Relaxed structures from a DFT study of a free-standing 0.57 nm thick (110) film of CuAl2 (I4/mcm); 5 atomic layers, both faces Al-terminated and cut 1.35 Å above the next Al layer, with 4.9 Cl atoms/nm² adsorbed in an ordered layer on the top face

They can include metastable forms, forms that only their symmetry keeps from distorting, and reference structures, such as a clean host or a free molecule. Many lattices were held, and may come from another functional.

A film (6 Al, 1 Cl and 2 Cu atoms), relaxed in PBEsol:
9
Lattice="4.7938 0 0 2.3969 4.2391 0 0 0 19.2" pbc="T T F"
Al 2.364 0.754 7.43
Al 2.452 3.488 7.429
Al 4.806 2.127 8.653
Cu 3.611 0.008 9.533
Cu 1.213 0.01 9.687
Al 2.414 2.129 10.35
Al 4.765 0.831 11.695
Al 4.859 3.423 11.694
Cl 1.217 0.008 13.506

A film (6 Al, 1 Cl and 2 Cu atoms), relaxed in PBEsol:
9
Lattice="4.7938 0 0 2.3969 4.2391 0 0 0 19.2" pbc="T T F"
Al 2.411 0.929 7.338
Al 2.411 3.654 7.361
Al 4.808 2.298 8.479
Cu 1.221 0.192 9.516
Cu 3.6 0.192 9.518
Al 2.411 2.333 10.249
Al 4.807 1.172 11.448
Al 4.806 3.703 11.646
Cl 2.422 0.424 13.595

A film (6 Al, 1 Cl and 2 Cu atoms), relaxed in PBEsol:
9
Lattice="4.7938 0 0 2.3969 4.2391 0 0 0 19.2" pbc="T T F"
Al 2.368 0.773 7.428
Al 2.371 3.48 7.427
Al 4.77 2.127 8.789
Cu 1.172 0.006 9.559
Cu 3.569 0.01 9.555
Al 2.37 2.127 10.329
Al 4.766 0.613 11.716
Al 4.768 3.636 11.714
Cl 4.742 2.125 13.499

A film (6 Al, 1 Cl and 2 Cu atoms), relaxed in r2SCAN:
9
Lattice="4.7938 0 0 2.3969 4.2391 0 0 0 19.2" pbc="T T F"
Al 2.522 0.607 7.364
Al 2.467 3.332 7.364
Al 4.891 1.969 8.54
Cu 3.693 4.089 9.483
Cu 6.09 4.089 9.576
Al 2.494 1.969 10.177
Al 4.92 0.691 11.575
Al 4.863 3.248 11.575
Cl 6.09 4.089 13.384
